Relaxed structures from a DFT study of interstitial F at the C core of the basal 90° Shockley partial in SiC (P63mc)

They can include metastable forms and reference structures, such as a clean host or a free molecule. Learned potentials proposed many of the starting structures, and made any amorphous part.

The defect in the perfect supercell (C448FSi448, charge -1), relaxed in r2SCAN:
897
Lattice="18.6574 -20.1532 -1.5388 18.6574 20.1532 1.5388 0 0 12.3107" pbc="T T T"
Si 17.739 -17.496 0.036
Si 15.967 -15.061 0.028
Si 21.34 -15.068 0.003
C 15.969 -13.184 0.002
C 21.33 -13.188 0.013
Si 14.206 -12.575 -0.001
Si 19.531 -12.604 -0.02
Si 24.872 -12.593 0
C 14.205 -10.683 0
C 19.544 -10.692 -0.001
C 24.876 -10.696 0
Si 10.659 -10.076 0
Si 15.991 -10.073 -0.003
Si 21.318 -10.074 0
Si 26.651 -10.077 0
C 10.659 -8.187 0
C 15.989 -8.18 0
C 21.322 -8.181 0
C 26.654 -8.187 0
Si 7.109 -7.564 0
Si 12.437 -7.554 0.001
Si 17.768 -7.554 -0.001
Si 23.098 -7.555 0
Si 28.43 -7.558 0
C 7.11 -5.67 0
C 12.436 -5.659 0
C 17.767 -5.657 0
C 23.1 -5.658 0
C 28.432 -5.663 0
Si 5.334 -5.051 0
Si 10.66 -5.039 0
Si 15.991 -5.037 0
Si 21.323 -5.037 -0.001
Si 26.655 -5.038 0
Si 31.986 -5.042 0
C 5.33 -3.162 0
C 10.659 -3.15 0
C 31.989 -3.152 0
C 15.991 -3.147 0
C 21.324 -3.148 0
C 26.656 -3.149 0
Si 3.549 -2.54 0
Si 8.881 -2.52 0
Si 14.213 -2.519 0
Si 19.546 -2.519 0
Si 24.879 -2.519 0
Si 30.212 -2.517 0
C 3.537 -0.641 0
C 8.881 -0.626 0
C 14.213 -0.624 0
C 19.546 -0.624 0
C 24.879 -0.624 0
C 30.217 -0.623 0
C 35.568 -0.641 0
Si 5.315 0.001 0
Si 10.656 -0.001 0
Si 15.99 -0.002 0
Si 21.323 -0.003 0
Si 26.657 -0.001 0
Si 31.998 0.008 0
C 17.693 -15.615 0.133
C 18.656 -18.275 1.519
Si 20.428 -17.619 1.529
C 20.426 -15.716 1.535
C 13.319 -13.219 1.539
C 23.989 -13.219 1.542
Si 16.88 -12.581 1.538
Si 22.21 -12.577 1.543
C 11.545 -10.697 1.539
C 16.878 -10.686 1.54
C 22.214 -10.683 1.544
Si 13.324 -10.071 1.54
Si 18.659 -10.073 1.536
Si 23.987 -10.071 1.54
C 7.996 -8.193 1.539
C 13.323 -8.182 1.54
C 18.656 -8.18 1.539
C 23.99 -8.181 1.539
C 29.319 -8.19 1.538
Si 9.772 -7.558 1.539
Si 15.103 -7.554 1.538
Si 20.433 -7.552 1.538
Si 25.765 -7.555 1.538
C 9.772 -5.664 1.539
C 15.101 -5.658 1.539
C 20.434 -5.656 1.538
C 25.767 -5.66 1.538
C 31.097 -5.666 1.538
Si 7.996 -5.042 1.539
Si 13.325 -5.037 1.539
Si 18.656 -5.036 1.538
Si 23.989 -5.037 1.538
Si 29.32 -5.039 1.538
C 7.994 -3.153 1.538
C 29.322 -3.151 1.538
C 13.325 -3.148 1.539
C 18.657 -3.147 1.539
C 23.99 -3.148 1.538
Si 6.216 -2.522 1.538
Si 11.547 -2.519 1.539
Si 16.88 -2.519 1.539
Si 22.212 -2.519 1.538
Si 27.545 -2.519 1.538
Si 32.877 -2.517 1.539
C 6.213 -0.628 1.537
C 11.547 -0.625 1.538
C 16.879 -0.624 1.539
C 22.212 -0.624 1.538
C 27.546 -0.624 1.538
C 32.893 -0.621 1.535
Si 2.654 -0.012 1.549
Si 7.989 -0.001 1.538
Si 13.323 -0.002 1.538
Si 18.657 -0.003 1.539
Si 23.99 -0.002 1.538
Si 29.325 0.001 1.537
Si 34.677 0.017 1.545
C 2.657 1.902 1.541
C 7.991 1.887 1.538
C 13.324 1.886 1.539
C 18.656 1.885 1.538
C 23.988 1.886 1.538
C 29.32 1.889 1.538
C 34.653 1.901 1.54
Si 4.428 2.526 1.544
Si 9.767 2.518 1.538
Si 15.1 2.516 1.539
Si 20.433 2.515 1.538
Si 25.766 2.517 1.538
Si 31.099 2.524 1.538
C 4.455 4.423 1.55
C 9.771 4.413 1.539
C 15.101 4.41 1.539
C 20.433 4.408 1.538
C 25.763 4.411 1.538
C 31.092 4.418 1.538
Si 7.992 5.037 1.539
Si 13.323 5.033 1.539
Si 18.655 5.03 1.538
Si 23.988 5.032 1.538
Si 29.319 5.039 1.538
C 7.995 6.927 1.539
C 13.324 6.922 1.539
C 18.655 6.918 1.539
C 23.987 6.92 1.538
C 29.314 6.928 1.539
Si 16.878 7.548 1.539
Si 22.211 7.548 1.538
Si 11.546 7.554 1.538
Si 27.54 7.555 1.539
C 11.548 9.449 1.538
C 16.878 9.441 1.539
C 22.211 9.44 1.538
C 27.539 9.45 1.539
Si 13.324 10.07 1.538
Si 18.656 10.06 1.538
Si 23.989 10.064 1.539
C 18.657 11.946 1.538
C 23.991 11.949 1.539
C 13.325 11.959 1.538
Si 15.102 12.585 1.538
Si 20.436 12.573 1.538
C 15.104 14.479 1.538
C 20.439 14.464 1.538
Si 18.658 15.079 1.538
C 18.668 16.971 1.538
Si 16.868 17.589 1.539
Si 18.748 19.655 1.539
C 15.076 -15.73 1.551
Si 18.645 -15.059 1.574
C 18.664 -13.182 1.556
C 0.913 -0.805 1.633
Si 17.777 -17.634 3.071
C 17.77 -15.736 3.095
Si 15.992 -15.113 3.078
Si 21.318 -15.107 3.074
C 15.991 -13.22 3.078
C 21.326 -13.214 3.081
Si 14.215 -12.593 3.077
Si 19.55 -12.572 3.082
Si 24.876 -12.593 3.078
C 14.213 -10.695 3.077
C 19.55 -10.679 3.082
C 24.878 -10.696 3.078
Si 10.66 -10.077 3.078
Si 15.992 -10.071 3.077
Si 21.325 -10.065 3.08
Si 26.653 -10.076 3.078
C 10.659 -8.188 3.078
C 15.99 -8.18 3.078
C 21.324 -8.176 3.078
C 26.655 -8.186 3.077
Si 7.108 -7.563 3.078
Si 12.437 -7.555 3.078
Si 17.768 -7.552 3.076
Si 23.1 -7.552 3.077
Si 28.43 -7.558 3.077
C 7.109 -5.669 3.078
C 12.436 -5.66 3.078
C 17.767 -5.656 3.077
C 23.101 -5.657 3.077
C 28.432 -5.663 3.077
Si 5.333 -5.048 3.078
Si 10.66 -5.039 3.078
Si 15.99 -5.036 3.077
Si 21.323 -5.036 3.077
Si 26.655 -5.038 3.077
Si 31.985 -5.042 3.077
C 5.334 -3.16 3.079
C 10.659 -3.15 3.078
C 31.987 -3.152 3.076
C 15.991 -3.147 3.078
C 21.324 -3.147 3.077
C 26.656 -3.149 3.077
Si 3.559 -2.531 3.081
Si 8.882 -2.52 3.077
Si 14.213 -2.519 3.077
Si 19.546 -2.519 3.077
Si 24.879 -2.519 3.077
Si 30.211 -2.519 3.077
C 3.559 -0.634 3.081
C 8.881 -0.626 3.077
C 14.213 -0.624 3.077
C 19.546 -0.624 3.077
C 24.879 -0.624 3.077
C 30.214 -0.625 3.075
C 35.539 -0.639 3.082
Si 5.328 0 3.079
Si 10.657 -0.001 3.077
Si 15.99 -0.002 3.077
Si 21.323 -0.003 3.077
Si 26.657 -0.001 3.077
Si 31.993 0.003 3.075
C 5.33 1.887 3.079
C 10.658 1.887 3.077
C 15.99 1.886 3.077
C 21.322 1.885 3.077
C 26.654 1.887 3.077
C 31.981 1.889 3.078
Si 7.102 2.52 3.079
Si 12.434 2.517 3.077
Si 17.767 2.515 3.077
Si 23.1 2.515 3.077
Si 28.432 2.519 3.077
Si 33.758 2.529 3.075
C 7.112 4.415 3.081
C 12.436 4.411 3.078
C 17.767 4.409 3.077
C 23.098 4.409 3.077
C 28.427 4.413 3.077
Si 5.333 5.042 3.08
Si 10.658 5.035 3.078
Si 15.989 5.032 3.077
Si 21.322 5.03 3.077
Si 26.653 5.035 3.077
Si 31.973 5.043 3.084
C 10.66 6.924 3.077
C 15.989 6.919 3.077
C 21.321 6.918 3.077
C 26.651 6.923 3.078
Si 19.544 7.547 3.077
Si 8.881 7.556 3.077
Si 14.212 7.551 3.077
Si 24.876 7.551 3.078
Si 30.204 7.56 3.079
C 14.213 9.445 3.077
C 19.545 9.439 3.078
C 24.876 9.444 3.078
C 8.884 9.453 3.077
Si 10.659 10.074 3.077
Si 15.989 10.064 3.078
Si 21.323 10.061 3.078
Si 26.653 10.072 3.078
C 21.325 11.947 3.078
C 15.99 11.951 3.078
Si 12.438 12.592 3.077
Si 17.767 12.575 3.078
Si 23.105 12.577 3.078
C 17.768 14.466 3.079
C 23.11 14.466 3.078
Si 15.992 15.096 3.079
Si 21.337 15.075 3.08
C 21.346 16.948 3.084
C 15.993 16.985 3.081
Si 19.571 17.515 3.139
C 18.658 -18.27 4.616
Si 20.433 -17.632 4.616
C 15.098 -15.736 4.616
C 20.436 -15.735 4.616
Si 18.657 -15.111 4.616
C 13.324 -13.224 4.616
C 18.661 -13.215 4.616
C 23.99 -13.222 4.616
Si 16.883 -12.591 4.616
Si 22.212 -12.589 4.616
C 11.548 -10.699 4.616
C 16.881 -10.692 4.616
C 22.215 -10.691 4.616
Si 13.327 -10.075 4.616
Si 18.659 -10.064 4.616
Si 23.989 -10.073 4.616
C 7.995 -8.192 4.617
C 13.325 -8.185 4.616
C 18.655 -8.175 4.616
C 23.99 -8.182 4.616
C 29.319 -8.19 4.616
Si 9.772 -7.558 4.617
Si 15.102 -7.553 4.616
Si 25.765 -7.555 4.616
Si 20.433 -7.549 4.616
C 9.772 -5.664 4.617
C 15.102 -5.658 4.616
C 20.434 -5.655 4.616
C 25.767 -5.66 4.616
C 31.096 -5.666 4.616
Si 7.996 -5.041 4.617
Si 13.325 -5.037 4.616
Si 18.656 -5.036 4.616
Si 23.989 -5.036 4.616
Si 29.32 -5.039 4.616
C 7.996 -3.153 4.617
C 29.321 -3.151 4.616
C 13.325 -3.148 4.616
C 18.657 -3.147 4.616
C 23.99 -3.148 4.616
Si 6.219 -2.522 4.617
Si 11.548 -2.519 4.616
Si 16.879 -2.518 4.616
Si 22.212 -2.519 4.616
Si 27.545 -2.519 4.616
Si 32.874 -2.521 4.617
C 0.886 -0.637 4.62
C 6.219 -0.628 4.617
C 11.547 -0.625 4.616
C 16.879 -0.624 4.616
C 22.212 -0.624 4.616
C 27.545 -0.625 4.615
C 32.875 -0.627 4.616
Si 2.662 -0.001 4.615
Si 7.993 -0.001 4.617
Si 13.324 -0.002 4.616
Si 18.657 -0.003 4.616
Si 23.99 -0.002 4.616
Si 29.323 0 4.615
Si 34.652 0.001 4.617
C 2.66 1.889 4.614
C 7.995 1.887 4.617
C 13.324 1.886 4.616
C 18.656 1.885 4.616
C 23.988 1.886 4.616
C 29.318 1.887 4.617
C 34.65 1.89 4.614
Si 4.436 2.521 4.615
Si 9.769 2.518 4.617
Si 15.101 2.516 4.616
Si 20.433 2.515 4.616
Si 25.765 2.517 4.616
Si 31.096 2.521 4.617
C 4.441 4.417 4.617
C 9.773 4.413 4.617
C 15.101 4.41 4.616
C 20.433 4.408 4.616
C 25.762 4.411 4.616
C 31.084 4.416 4.62
Si 7.995 5.038 4.618
Si 13.324 5.033 4.616
Si 18.655 5.03 4.616
Si 23.987 5.032 4.616
Si 29.314 5.038 4.618
C 7.997 6.928 4.617
C 13.325 6.922 4.616
C 18.655 6.917 4.616
C 23.986 6.92 4.616
C 29.314 6.927 4.617
Si 16.878 7.548 4.616
Si 22.21 7.548 4.616
Si 11.547 7.554 4.616
Si 27.54 7.555 4.617
C 11.548 9.449 4.616
C 16.878 9.441 4.616
C 22.211 9.441 4.617
C 27.539 9.45 4.617
Si 13.324 10.07 4.616
Si 18.656 10.061 4.617
Si 23.988 10.066 4.617
C 18.656 11.947 4.618
C 13.325 11.959 4.616
C 23.989 11.953 4.618
Si 15.102 12.585 4.617
Si 20.436 12.575 4.619
C 15.103 14.479 4.618
C 20.435 14.464 4.619
Si 18.651 15.07 4.632
C 18.644 16.937 4.646
Si 16.883 17.617 4.621
Si 18.656 20.132 4.615
C 17.77 -15.736 6.137
Si 17.777 -17.634 6.161
Si 15.992 -15.113 6.155
Si 21.318 -15.107 6.159
C 15.991 -13.22 6.155
C 21.326 -13.214 6.152
Si 14.215 -12.593 6.156
Si 19.55 -12.572 6.151
Si 24.876 -12.593 6.155
C 14.213 -10.695 6.155
C 19.55 -10.679 6.15
C 24.878 -10.696 6.154
Si 10.66 -10.077 6.155
Si 15.992 -10.071 6.155
Si 21.325 -10.065 6.153
Si 26.653 -10.076 6.155
C 10.66 -8.188 6.155
C 15.99 -8.18 6.154
C 21.324 -8.176 6.154
C 26.655 -8.186 6.155
Si 7.107 -7.562 6.155
Si 12.437 -7.555 6.154
Si 17.768 -7.552 6.156
Si 23.1 -7.552 6.155
Si 28.43 -7.558 6.155
C 7.107 -5.667 6.155
C 12.437 -5.66 6.155
C 17.767 -5.656 6.155
C 23.101 -5.657 6.155
C 28.432 -5.663 6.155
Si 5.33 -5.044 6.155
Si 10.661 -5.039 6.155
Si 15.991 -5.036 6.155
Si 21.323 -5.036 6.155
Si 26.655 -5.038 6.155
Si 31.983 -5.042 6.155
C 5.33 -3.156 6.155
C 10.66 -3.15 6.155
C 31.985 -3.154 6.155
C 15.991 -3.147 6.155
C 21.324 -3.147 6.155
C 26.656 -3.149 6.155
Si 3.552 -2.523 6.155
Si 8.884 -2.52 6.155
Si 14.213 -2.519 6.155
Si 19.546 -2.519 6.155
Si 24.879 -2.519 6.155
Si 30.209 -2.519 6.155
C 3.551 -0.629 6.155
C 8.884 -0.626 6.155
C 14.213 -0.624 6.155
C 19.546 -0.624 6.155
C 24.879 -0.625 6.155
C 30.209 -0.625 6.155
C 35.538 -0.63 6.155
Si 0.002 -0.003 6.155
Si 5.327 -0.001 6.155
Si 10.659 -0.001 6.155
Si 15.99 -0.002 6.155
Si 21.323 -0.003 6.155
Si 26.657 -0.001 6.155
Si 31.987 0.002 6.155
C 5.327 1.887 6.155
C 10.66 1.887 6.155
C 15.99 1.886 6.155
C 21.322 1.885 6.155
C 26.653 1.886 6.155
C 31.984 1.889 6.155
Si 7.102 2.519 6.155
Si 12.435 2.517 6.155
Si 17.767 2.515 6.155
Si 23.1 2.515 6.155
Si 28.43 2.518 6.155
Si 33.765 2.524 6.155
C 7.107 4.415 6.155
C 12.438 4.411 6.155
C 17.767 4.408 6.155
C 23.098 4.409 6.155
C 28.422 4.413 6.155
Si 5.326 5.04 6.155
Si 10.66 5.035 6.155
Si 15.989 5.031 6.155
Si 21.322 5.03 6.155
Si 26.65 5.035 6.155
Si 31.982 5.039 6.155
C 10.661 6.925 6.155
C 15.989 6.919 6.155
C 21.321 6.918 6.155
C 26.65 6.923 6.155
Si 19.545 7.546 6.155
Si 8.883 7.557 6.155
Si 14.212 7.551 6.155
Si 24.875 7.551 6.155
Si 30.206 7.558 6.155
C 14.212 9.444 6.155
C 19.546 9.439 6.155
C 24.875 9.445 6.156
C 8.885 9.453 6.155
Si 10.659 10.074 6.155
Si 15.989 10.064 6.155
Si 21.323 10.063 6.156
Si 26.652 10.072 6.155
C 15.988 11.95 6.156
C 21.324 11.949 6.157
Si 12.437 12.592 6.155
Si 17.765 12.573 6.16
Si 23.1 12.586 6.155
C 17.762 14.459 6.164
C 23.1 14.48 6.155
Si 15.991 15.102 6.158
Si 21.323 15.101 6.156
C 15.99 16.991 6.157
C 21.322 16.989 6.156
Si 19.544 17.619 6.16
C 18.656 -18.275 7.713
Si 20.428 -17.619 7.703
C 15.076 -15.73 7.682
C 20.426 -15.716 7.697
Si 18.645 -15.059 7.658
C 13.319 -13.219 7.693
C 18.664 -13.182 7.676
C 23.989 -13.219 7.69
Si 16.88 -12.581 7.695
Si 22.21 -12.577 7.689
C 11.545 -10.697 7.693
C 16.878 -10.686 7.692
C 22.214 -10.683 7.689
Si 13.324 -10.071 7.693
Si 18.659 -10.073 7.696
Si 23.987 -10.071 7.693
C 7.995 -8.192 7.693
C 13.323 -8.182 7.692
C 18.656 -8.18 7.694
C 23.99 -8.181 7.694
C 29.318 -8.19 7.694
Si 9.772 -7.558 7.693
Si 15.103 -7.554 7.694
Si 20.433 -7.552 7.694
Si 25.765 -7.555 7.694
C 9.772 -5.664 7.693
C 15.102 -5.658 7.694
C 20.434 -5.656 7.694
C 25.767 -5.66 7.694
C 31.096 -5.666 7.695
Si 7.996 -5.041 7.693
Si 13.325 -5.037 7.694
Si 18.656 -5.036 7.694
Si 23.989 -5.037 7.694
Si 29.32 -5.039 7.694
C 7.996 -3.153 7.693
C 29.321 -3.151 7.694
C 13.325 -3.148 7.694
C 18.657 -3.147 7.694
C 23.99 -3.148 7.694
Si 6.219 -2.522 7.693
Si 11.548 -2.519 7.694
Si 16.88 -2.519 7.694
Si 22.212 -2.519 7.694
Si 27.545 -2.519 7.694
Si 32.874 -2.521 7.693
C 0.886 -0.637 7.69
C 6.219 -0.628 7.693
C 11.547 -0.625 7.694
C 16.879 -0.624 7.694
C 22.212 -0.624 7.694
C 27.545 -0.625 7.695
C 32.875 -0.627 7.694
Si 2.662 -0.001 7.695
Si 7.993 -0.001 7.693
Si 13.324 -0.002 7.694
Si 18.657 -0.003 7.694
Si 23.99 -0.002 7.694
Si 29.323 0 7.695
Si 34.652 0.001 7.693
C 2.66 1.889 7.696
C 7.995 1.887 7.693
C 13.324 1.886 7.694
C 18.656 1.885 7.694
C 23.988 1.886 7.694
C 29.318 1.887 7.694
C 34.65 1.89 7.696
Si 4.436 2.52 7.695
Si 9.769 2.518 7.694
Si 15.101 2.516 7.694
Si 20.433 2.515 7.694
Si 25.765 2.517 7.694
Si 31.096 2.521 7.694
C 4.441 4.417 7.693
C 9.773 4.413 7.693
C 15.101 4.409 7.694
C 20.433 4.408 7.694
C 25.762 4.411 7.694
C 31.084 4.416 7.69
Si 7.995 5.038 7.693
Si 13.324 5.033 7.694
Si 18.655 5.03 7.694
Si 23.987 5.032 7.694
Si 29.314 5.038 7.692
C 7.997 6.928 7.693
C 13.325 6.921 7.694
C 18.655 6.917 7.694
C 23.986 6.92 7.694
C 29.314 6.927 7.693
Si 16.878 7.548 7.694
Si 22.21 7.548 7.694
Si 11.547 7.554 7.694
Si 27.54 7.555 7.693
C 11.548 9.449 7.694
C 16.879 9.441 7.694
C 22.211 9.441 7.694
C 27.54 9.45 7.694
Si 13.324 10.07 7.694
Si 18.657 10.06 7.694
Si 23.988 10.068 7.694
C 18.658 11.944 7.694
C 13.324 11.959 7.694
C 23.988 11.956 7.694
Si 15.1 12.585 7.694
Si 20.434 12.581 7.694
C 15.099 14.479 7.694
C 20.433 14.475 7.694
Si 18.654 15.096 7.694
C 18.654 16.985 7.694
Si 16.881 17.628 7.694
C 17.693 -15.615 9.099
Si 17.739 -17.496 9.196
Si 15.967 -15.061 9.204
Si 21.34 -15.068 9.229
C 15.969 -13.184 9.23
C 21.33 -13.188 9.219
Si 14.206 -12.575 9.234
Si 24.872 -12.593 9.232
C 14.205 -10.683 9.233
C 19.544 -10.692 9.234
C 24.876 -10.696 9.232
Si 10.659 -10.076 9.232
Si 15.991 -10.073 9.236
Si 21.318 -10.074 9.232
Si 26.651 -10.077 9.233
C 10.659 -8.187 9.232
C 15.989 -8.18 9.233
C 21.322 -8.181 9.232
C 26.654 -8.187 9.233
Si 7.109 -7.563 9.232
Si 12.437 -7.554 9.232
Si 17.768 -7.554 9.233
Si 23.098 -7.555 9.233
Si 28.43 -7.558 9.233
C 7.109 -5.669 9.232
C 12.436 -5.659 9.232
C 17.768 -5.657 9.233
C 23.101 -5.659 9.233
C 28.432 -5.663 9.233
Si 5.333 -5.048 9.232
Si 10.66 -5.039 9.232
Si 15.991 -5.037 9.233
Si 21.323 -5.037 9.233
Si 26.655 -5.038 9.233
Si 31.985 -5.042 9.233
C 5.335 -3.16 9.231
C 10.659 -3.15 9.233
C 31.987 -3.152 9.234
C 15.991 -3.147 9.233
C 21.324 -3.148 9.233
C 26.656 -3.149 9.233
Si 3.559 -2.531 9.229
Si 8.882 -2.52 9.233
Si 14.213 -2.519 9.233
Si 19.546 -2.519 9.233
Si 24.879 -2.519 9.233
Si 30.211 -2.519 9.233
C 3.559 -0.634 9.229
C 8.881 -0.626 9.234
C 14.213 -0.624 9.233
C 19.546 -0.624 9.233
C 24.879 -0.625 9.233
C 30.214 -0.625 9.235
C 35.539 -0.639 9.228
Si 5.328 0 9.231
Si 10.657 -0.001 9.233
Si 15.99 -0.002 9.233
Si 21.323 -0.003 9.233
Si 26.657 -0.001 9.233
Si 31.993 0.003 9.235
C 5.33 1.887 9.231
C 10.658 1.887 9.233
C 15.99 1.886 9.233
C 21.322 1.885 9.233
C 26.654 1.887 9.233
C 31.981 1.889 9.232
Si 7.102 2.52 9.232
Si 12.434 2.517 9.233
Si 17.767 2.515 9.233
Si 23.1 2.515 9.233
Si 28.432 2.519 9.233
Si 33.758 2.529 9.235
C 7.112 4.415 9.229
C 12.436 4.411 9.233
C 17.767 4.408 9.233
C 23.098 4.409 9.233
C 28.427 4.413 9.233
Si 5.333 5.042 9.23
Si 10.658 5.035 9.233
Si 15.989 5.031 9.233
Si 21.322 5.03 9.233
Si 26.653 5.035 9.233
Si 31.973 5.043 9.227
C 10.66 6.924 9.233
C 15.989 6.919 9.233
C 21.321 6.918 9.233
C 26.651 6.923 9.232
Si 19.545 7.546 9.233
Si 8.881 7.556 9.233
Si 14.212 7.551 9.233
Si 24.876 7.551 9.232
Si 30.204 7.56 9.231
C 14.212 9.444 9.233
C 19.546 9.439 9.233
C 24.876 9.445 9.232
C 8.884 9.452 9.233
Si 10.659 10.074 9.233
Si 15.989 10.064 9.232
Si 21.323 10.063 9.232
Si 26.653 10.072 9.232
C 15.988 11.95 9.232
C 21.324 11.949 9.231
Si 12.437 12.592 9.233
Si 17.765 12.573 9.228
Si 23.1 12.586 9.232
C 17.762 14.459 9.224
C 23.1 14.48 9.232
Si 15.991 15.102 9.23
Si 21.323 15.101 9.232
C 15.99 16.991 9.23
C 21.322 16.989 9.232
Si 19.544 17.619 9.227
Si 19.531 -12.604 9.252
C 0.913 -0.805 10.677
C 18.644 16.937 10.742
Si 20.426 -17.501 10.772
C 18.585 -17.345 10.772
C 15.11 -15.714 10.772
C 20.541 -15.624 10.772
Si 18.624 -15.348 10.772
C 18.649 -13.26 10.772
C 13.318 -13.216 10.772
C 23.987 -13.22 10.772
Si 16.897 -12.601 10.772
Si 22.206 -12.584 10.772
C 11.544 -10.697 10.772
C 16.877 -10.691 10.772
C 22.212 -10.688 10.772
Si 13.321 -10.067 10.772
Si 18.655 -10.075 10.772
Si 23.985 -10.073 10.771
C 7.996 -8.193 10.771
C 13.322 -8.179 10.772
C 18.656 -8.18 10.772
C 23.989 -8.183 10.772
C 29.319 -8.19 10.772
Si 9.772 -7.558 10.771
Si 15.103 -7.553 10.772
Si 20.432 -7.554 10.772
Si 25.764 -7.556 10.772
C 9.772 -5.663 10.771
C 15.101 -5.657 10.772
C 20.434 -5.657 10.771
C 25.767 -5.66 10.772
C 31.097 -5.666 10.772
Si 7.996 -5.042 10.771
Si 13.325 -5.037 10.772
Si 18.657 -5.037 10.772
Si 23.989 -5.038 10.771
Si 29.32 -5.039 10.772
C 7.994 -3.153 10.772
C 29.322 -3.151 10.772
C 13.325 -3.148 10.772
C 18.657 -3.147 10.772
C 23.99 -3.149 10.772
Si 6.216 -2.522 10.772
Si 11.547 -2.519 10.772
Si 16.88 -2.519 10.772
Si 22.212 -2.519 10.771
Si 27.545 -2.519 10.772
Si 32.877 -2.517 10.771
C 6.213 -0.628 10.773
C 11.547 -0.625 10.772
C 16.879 -0.624 10.772
C 22.212 -0.624 10.772
C 27.546 -0.624 10.772
C 32.893 -0.621 10.775
Si 2.654 -0.012 10.761
Si 7.989 -0.001 10.773
Si 13.323 -0.002 10.772
Si 18.657 -0.003 10.772
Si 23.99 -0.002 10.772
Si 29.325 0.001 10.773
Si 34.677 0.017 10.765
C 2.658 1.902 10.769
C 7.991 1.887 10.772
C 13.324 1.886 10.772
C 18.656 1.885 10.772
C 23.988 1.886 10.772
C 29.32 1.889 10.772
C 34.653 1.901 10.77
Si 4.428 2.526 10.766
Si 9.767 2.518 10.772
Si 15.1 2.516 10.772
Si 20.433 2.515 10.772
Si 25.766 2.517 10.772
Si 31.099 2.524 10.773
C 4.455 4.423 10.76
C 9.771 4.413 10.772
C 15.101 4.41 10.772
C 20.432 4.408 10.771
C 25.763 4.411 10.772
C 31.092 4.418 10.772
Si 7.992 5.037 10.772
Si 13.323 5.033 10.772
Si 18.655 5.03 10.772
Si 23.988 5.032 10.771
Si 29.319 5.039 10.772
C 7.995 6.927 10.771
C 13.324 6.922 10.772
C 18.655 6.917 10.772
C 23.987 6.92 10.771
C 29.314 6.928 10.771
Si 16.878 7.548 10.772
Si 22.211 7.548 10.771
Si 11.546 7.554 10.772
Si 27.54 7.555 10.771
C 11.548 9.449 10.772
C 16.878 9.441 10.771
C 22.211 9.441 10.771
C 27.539 9.45 10.771
Si 13.324 10.07 10.772
Si 18.656 10.061 10.771
Si 23.989 10.066 10.77
C 18.656 11.947 10.77
C 13.325 11.959 10.772
C 23.99 11.953 10.769
Si 15.102 12.585 10.771
Si 20.436 12.575 10.769
C 15.103 14.479 10.77
C 20.435 14.464 10.768
Si 18.651 15.07 10.756
Si 16.883 17.617 10.767
Si 18.656 20.132 10.773
Si 19.571 17.515 12.249
F 0.907 0.882 12.31
C 5.32 1.89 12.31
C 10.658 1.887 12.311
C 15.99 1.886 12.31
C 21.322 1.885 12.31
C 26.654 1.887 12.31
C 31.989 1.895 12.31
Si 7.096 2.519 12.31
Si 12.434 2.517 12.311
Si 17.767 2.515 12.31
Si 23.1 2.515 12.31
Si 28.432 2.519 12.31
Si 33.772 2.541 12.31
C 7.107 4.415 12.31
C 12.436 4.411 12.311
C 17.767 4.409 12.31
C 23.098 4.409 12.31
C 28.428 4.414 12.31
Si 5.325 5.04 12.31
Si 10.657 5.035 12.311
Si 15.989 5.032 12.31
Si 21.322 5.031 12.31
Si 26.653 5.035 12.31
Si 31.989 5.046 12.31
C 10.659 6.924 12.31
C 15.989 6.919 12.31
C 21.321 6.918 12.31
C 26.651 6.923 12.31
Si 19.545 7.547 12.31
Si 8.88 7.556 12.31
Si 14.212 7.551 12.31
Si 24.876 7.551 12.31
Si 30.204 7.561 12.31
C 14.213 9.445 12.31
C 19.545 9.439 12.31
C 24.876 9.444 12.31
C 8.883 9.452 12.31
Si 10.659 10.074 12.31
Si 15.989 10.064 12.31
Si 21.323 10.062 12.31
Si 26.653 10.072 12.31
C 21.325 11.947 12.309
C 15.99 11.951 12.31
Si 12.437 12.592 12.31
Si 17.767 12.575 12.31
Si 23.105 12.577 12.31
C 17.768 14.466 12.308
C 23.11 14.466 12.31
Si 15.992 15.096 12.308
Si 21.337 15.075 12.308
C 21.346 16.948 12.303
C 15.993 16.985 12.307
